Relaxed surfaces of Ti3Cu4 (I4/mmm)

Miller indices refer to the conventional cell with roughly a = 3.1 Å, c = 19.6 Å. A slab's termination, or an adsorbate's site, needn't be the most stable one. Unless it was free, the lattice is the bulk crystal's, which may come from another functional.

A (113) slab (40 Cu and 30 Ti atoms, net moment 1 μB), relaxed in PBEsol with the first 28 atoms held:
70
Lattice="4.3818 0 0 2.1909 20.6824 0 0 0 25.7255" pbc="T T F"
Cu 2.191 8.19 10.868
Ti 2.191 15.237 10.919
Cu 4.382 2.002 11.105
Cu 4.382 9.383 11.268
Cu 2.191 3.195 11.505
Ti 4.382 16.831 11.454
Ti 2.191 10.689 11.706
Cu 2.191 18.183 11.907
Ti 4.382 4.547 11.958
Cu 4.382 11.996 12.144
Cu 4.382 19.376 12.307
Ti 2.191 6.142 12.492
Cu 2.191 13.188 12.543
Ti 0 0 12.744
Cu 4.382 7.494 12.945
Ti 4.382 14.54 12.996
Cu 2.191 1.306 13.182
Cu 2.191 8.687 13.345
Ti 2.191 16.135 13.531
Cu 4.382 2.499 13.582
Ti 4.382 9.993 13.783
Ti 2.191 3.851 14.035
Cu 4.382 17.487 13.984
Cu 2.191 11.299 14.221
Cu 2.191 18.68 14.384
Ti 4.382 5.446 14.57
Cu 4.382 12.492 14.621
Ti 4.382 19.986 14.822
Cu 2.191 4.589 7.604
Ti 4.382 5.951 7.923
Cu 2.191 0.047 8.394
Ti 2.191 7.57 8.417
Ti 4.382 1.445 8.614
Cu 2.191 14.552 8.637
Cu 4.382 8.856 8.818
Ti 4.382 15.923 8.955
Cu 2.191 2.645 9.05
Cu 2.191 10.088 9.265
Cu 4.382 3.889 9.357
Ti 2.191 17.537 9.425
Ti 4.382 11.385 9.569
Cu 4.382 18.803 9.836
Ti 2.191 5.258 9.898
Cu 2.191 12.604 10.08
Cu 2.191 20.078 10.092
Ti 4.382 6.842 10.419
Cu 4.382 13.851 10.38
Ti 2.191 0.668 10.677
Cu 2.191 6.806 14.971
Ti 2.191 13.845 15.062
Cu 4.382 0.601 15.394
Cu 4.382 7.996 15.441
Ti 4.382 15.424 15.585
Cu 2.191 1.882 15.66
Ti 2.191 9.309 15.849
Ti 4.382 3.155 16.047
Cu 2.191 16.795 16.127
Cu 4.382 10.578 16.442
Cu 4.382 18.027 16.45
Ti 2.191 4.808 16.572
Cu 2.191 11.861 16.683
Ti 2.191 19.236 16.877
Cu 4.382 6.048 17.07
Ti 4.382 13.127 17.094
Cu 4.382 20.634 17.097
Cu 2.191 7.313 17.417
Ti 2.191 14.731 17.563
Ti 4.382 8.508 17.91
Cu 4.382 16.079 17.888
Cu 2.191 9.925 18.129

A (101) slab (32 Cu and 24 Ti atoms), relaxed in PBEsol with the first 20 atoms held:
56
Lattice="3.0984 0 0 0 19.8535 0 0 0 26.5305" pbc="T T F"
Ti 0 5.19 11.307
Ti 1.549 15.116 11.307
Cu 0 7.841 11.726
Cu 1.549 17.767 11.726
Cu 1.549 0.635 12.156
Cu 0 10.562 12.156
Ti 1.549 3.287 12.575
Ti 0 13.213 12.575
Cu 1.549 6.356 13.06
Cu 0 16.283 13.06
Ti 1.549 8.96 13.471
Ti 0 18.886 13.471
Cu 0 1.636 13.882
Cu 1.549 11.563 13.882
Ti 0 4.706 14.367
Ti 1.549 14.633 14.367
Cu 0 7.357 14.786
Cu 1.549 17.284 14.786
Cu 1.549 0.152 15.216
Cu 0 10.079 15.216
Ti 1.549 9.896 7.562
Ti 0 19.823 7.562
Cu 0 2.726 7.845
Cu 1.549 12.653 7.845
Ti 0 5.585 8.275
Ti 1.549 15.512 8.275
Cu 0 8.163 8.64
Cu 1.549 18.09 8.64
Cu 1.549 1.235 9.099
Cu 0 11.162 9.099
Ti 1.549 3.811 9.533
Ti 0 13.738 9.533
Cu 1.549 6.789 9.997
Cu 0 16.716 9.997
Ti 1.549 9.44 10.317
Ti 0 19.366 10.317
Cu 0 2.132 10.857
Cu 1.549 12.058 10.857
Ti 1.549 2.786 15.606
Ti 0 12.713 15.606
Cu 1.549 5.889 16.128
Cu 0 15.816 16.128
Ti 1.549 8.458 16.605
Ti 0 18.385 16.605
Cu 0 1.158 16.997
Cu 1.549 11.085 16.997
Ti 0 4.203 17.365
Ti 1.549 14.129 17.365
Cu 0 6.908 17.91
Cu 1.549 16.835 17.91
Cu 0 9.587 18.231
Cu 1.549 19.513 18.231
Ti 1.549 2.408 18.615
Ti 0 12.334 18.615
Cu 1.549 5.242 19.038
Cu 0 15.169 19.038

A (103) slab (32 Cu and 24 Ti atoms), relaxed in PBEsol:
56
Lattice="3.0984 0 0 0 21.7017 0 0 0 25.8993" pbc="T T F"
Ti 1.549 8.152 7.522
Ti 1.549 1.717 7.909
Ti 0 12.634 7.909
Cu 0 6.084 8.079
Cu 1.549 17.153 8.273
Cu 1.549 10.63 8.495
Cu 0 21.388 8.562
Cu 1.549 4.345 8.909
Cu 0 15.292 8.997
Cu 1.549 19.56 9.253
Cu 0 8.879 9.387
Ti 0 2.525 9.873
Ti 1.549 13.434 9.893
Ti 1.549 6.878 9.956
Ti 0 17.726 10.133
Ti 1.549 0.326 10.48
Ti 0 11.253 10.523
Cu 0 4.972 10.863
Cu 1.549 15.827 11.024
Cu 1.549 9.263 11.278
Cu 0 20.077 11.255
Cu 1.549 3.175 11.846
Cu 0 14.026 11.928
Cu 0 7.431 12.02
Cu 1.549 18.271 12.15
Ti 0 1.202 12.607
Ti 1.549 12.064 12.641
Ti 1.549 5.558 12.871
Ti 0 16.378 13.027
Ti 0 9.871 13.257
Ti 1.549 20.733 13.291
Cu 0 3.665 13.748
Cu 1.549 14.504 13.878
Cu 1.549 7.91 13.97
Cu 0 18.761 14.052
Cu 1.549 1.858 14.643
Cu 0 12.672 14.62
Cu 0 6.109 14.874
Cu 1.549 16.964 15.036
Ti 1.549 10.682 15.375
Ti 0 21.609 15.419
Ti 1.549 4.21 15.765
Ti 0 15.057 15.941
Ti 0 8.502 16.005
Ti 1.549 19.41 16.025
Cu 1.549 13.056 16.511
Cu 0 2.375 16.645
Cu 1.549 6.644 16.901
Cu 0 17.59 16.989
Cu 1.549 0.548 17.336
Cu 0 11.306 17.403
Cu 0 4.783 17.626
Cu 1.549 15.85 17.819
Ti 1.549 9.301 17.989
Ti 0 20.219 17.99
Ti 0 13.783 18.376

A (111) slab (40 Cu and 30 Ti atoms, net moment 2.2 μB), relaxed in PBEsol with the first 26 atoms held:
70
Lattice="4.3818 0 0 2.1909 19.7322 0 0 0 25.4285" pbc="T T F"
Cu 2.191 8.132 10.756
Ti 4.382 9.501 10.909
Cu 2.191 10.87 11.062
Cu 4.382 12.121 11.201
Ti 2.191 13.538 11.36
Ti 4.382 15.209 11.546
Cu 2.191 16.626 11.705
Cu 4.382 17.877 11.844
Ti 2.191 19.246 11.997
Cu 2.191 0.883 12.15
Cu 4.382 2.133 12.29
Ti 2.191 3.55 12.448
Ti 4.382 5.221 12.635
Cu 2.191 6.638 12.793
Cu 4.382 7.889 12.933
Ti 2.191 9.258 13.086
Cu 4.382 10.627 13.239
Cu 2.191 11.877 13.379
Ti 4.382 13.294 13.537
Ti 2.191 14.966 13.724
Cu 4.382 16.383 13.882
Cu 2.191 17.633 14.022
Ti 4.382 19.002 14.175
Cu 4.382 0.639 14.328
Cu 2.191 1.89 14.467
Ti 4.382 3.307 14.626
Cu 2.191 17.206 7.531
Cu 4.382 18.434 7.551
Ti 4.382 0.05 7.661
Cu 2.191 1.37 7.863
Cu 4.382 2.671 7.975
Ti 2.191 3.996 8.181
Ti 4.382 5.753 8.377
Cu 2.191 7.1 8.47
Cu 4.382 8.399 8.664
Ti 2.191 9.751 8.694
Cu 4.382 11.072 8.945
Cu 2.191 12.386 9.067
Ti 4.382 13.724 9.232
Cu 4.382 16.737 9.283
Ti 2.191 15.466 9.508
Cu 2.191 18.119 9.717
Ti 4.382 19.484 9.805
Cu 4.382 1.116 9.977
Cu 2.191 2.379 10.152
Ti 4.382 3.81 10.265
Ti 2.191 5.463 10.449
Cu 4.382 6.873 10.656
Ti 2.191 4.964 14.824
Cu 4.382 6.393 14.928
Cu 2.191 7.659 15.141
Ti 4.382 9.002 15.268
Cu 2.191 10.338 15.434
Cu 4.382 11.623 15.507
Ti 2.191 13.043 15.705
Ti 4.382 14.741 15.95
Cu 2.191 16.198 16.034
Cu 4.382 17.436 16.171
Cu 2.191 0.367 16.435
Ti 2.191 18.764 16.392
Cu 4.382 1.683 16.613
Ti 2.191 3.018 16.715
Ti 4.382 4.794 16.897
Cu 2.191 6.114 17.123
Cu 4.382 7.43 17.217
Ti 2.191 8.743 17.505
Cu 4.382 10.094 17.51
Cu 2.191 11.385 17.688
Ti 4.382 12.713 17.785
Ti 2.191 14.508 17.872

A (113) slab (40 Cu and 30 Ti atoms), relaxed in PBEsol:
70
Lattice="4.3818 0 0 2.1909 20.6824 0 0 0 24.9236" pbc="T T F"
Cu 2.191 18.648 7.593
Ti 4.382 5.514 7.713
Ti 4.382 20.061 7.821
Cu 4.382 12.472 7.864
Cu 2.191 6.823 8.034
Ti 2.191 13.854 8.162
Cu 4.382 0.586 8.287
Cu 4.382 7.986 8.482
Cu 2.191 1.848 8.642
Ti 2.191 9.333 8.749
Ti 4.382 15.453 8.65
Ti 4.382 3.127 9.106
Cu 2.191 16.725 9.052
Cu 4.382 10.513 9.294
Cu 4.382 18.003 9.293
Ti 2.191 4.719 9.52
Cu 2.191 11.783 9.565
Ti 2.191 19.293 9.869
Cu 4.382 6.075 10.123
Ti 4.382 13.151 10.15
Cu 4.382 20.61 10.304
Cu 2.191 7.314 10.461
Cu 4.382 1.118 10.748
Ti 2.191 14.742 10.668
Ti 4.382 8.585 10.911
Ti 2.191 2.487 11.147
Cu 4.382 16.119 11.118
Cu 2.191 9.9 11.274
Cu 2.191 17.296 11.519
Ti 4.382 4.053 11.686
Cu 4.382 11.081 11.757
Ti 4.382 18.596 11.93
Cu 2.191 5.399 12.105
Ti 2.191 12.444 12.184
Cu 2.191 19.904 12.366
Cu 4.382 6.593 12.559
Ti 4.382 14.054 12.74
Cu 2.191 0.417 12.818
Ti 2.191 7.902 12.992
Ti 4.382 1.762 13.239
Cu 2.191 15.416 13.168
Cu 4.382 9.202 13.406
Cu 4.382 16.598 13.649
Ti 2.191 3.329 13.776
Cu 2.191 10.379 13.804
Ti 2.191 17.913 14.013
Cu 4.382 4.697 14.177
Ti 4.382 11.756 14.256
Cu 4.382 19.185 14.461
Cu 2.191 5.888 14.618
Ti 2.191 13.347 14.774
Cu 2.191 20.422 14.802
Ti 4.382 7.205 15.055
Ti 2.191 1.096 15.404
Cu 4.382 14.715 15.358
Cu 2.191 8.495 15.629
Cu 2.191 15.985 15.63
Ti 4.382 2.689 15.819
Cu 4.382 9.773 15.873
Ti 4.382 17.164 16.175
Cu 2.191 3.968 16.281
Ti 2.191 11.045 16.273
Cu 2.191 18.512 16.442
Cu 4.382 5.23 16.637
Ti 4.382 12.644 16.762
Cu 4.382 19.675 16.888
Ti 2.191 6.437 17.102
Cu 2.191 14.027 17.059
Ti 4.382 0.301 17.211
Cu 4.382 7.85 17.33

A (104) slab (32 Cu and 24 Ti atoms), relaxed in PBEsol:
56
Lattice="3.0984 0 0 0 23.1984 0 0 0 25.0143" pbc="T T F"
Cu 1.549 0.248 7.49
Ti 0 15.111 7.766
Cu 1.549 6.811 7.918
Ti 0 21.472 7.97
Cu 1.549 13.014 8.133
Ti 0 4.812 8.389
Cu 1.549 19.41 8.534
Cu 0 11.159 8.666
Ti 1.549 2.582 8.844
Ti 1.549 9.159 9.081
Cu 0 17.572 9.102
Cu 0 0.542 9.355
Cu 0 7.125 9.762
Ti 1.549 15.651 9.829
Cu 1.549 21.867 10.016
Ti 0 13.406 10.131
Cu 1.549 5.218 10.442
Ti 0 19.881 10.486
Cu 1.549 11.331 10.613
Ti 0 3.205 11
Cu 0 9.421 11.145
Cu 1.549 17.91 11.147
Ti 1.549 0.959 11.415
Ti 1.549 7.444 11.805
Cu 0 16.02 11.899
Cu 0 22.116 11.965
Ti 1.549 13.969 12.335
Cu 0 5.464 12.455
Cu 1.549 20.229 12.559
Ti 0 11.725 12.679
Cu 1.549 3.577 13.05
Cu 1.549 9.674 13.115
Ti 0 18.25 13.209
Ti 0 1.536 13.6
Cu 0 7.783 13.867
Cu 1.549 16.272 13.869
Ti 1.549 22.488 14.015
Cu 0 14.362 14.402
Ti 1.549 5.812 14.528
Cu 0 20.475 14.572
Ti 1.549 12.287 14.883
Cu 0 3.826 14.998
Ti 0 10.042 15.185
Cu 1.549 18.569 15.252
Cu 1.549 1.953 15.659
Cu 1.549 8.121 15.913
Ti 0 16.534 15.933
Ti 0 23.111 16.171
Cu 1.549 14.534 16.349
Cu 0 6.283 16.48
Ti 1.549 20.882 16.625
Cu 0 12.679 16.881
Ti 1.549 4.221 17.044
Cu 0 18.882 17.096
Ti 1.549 10.582 17.249
Cu 0 2.247 17.525
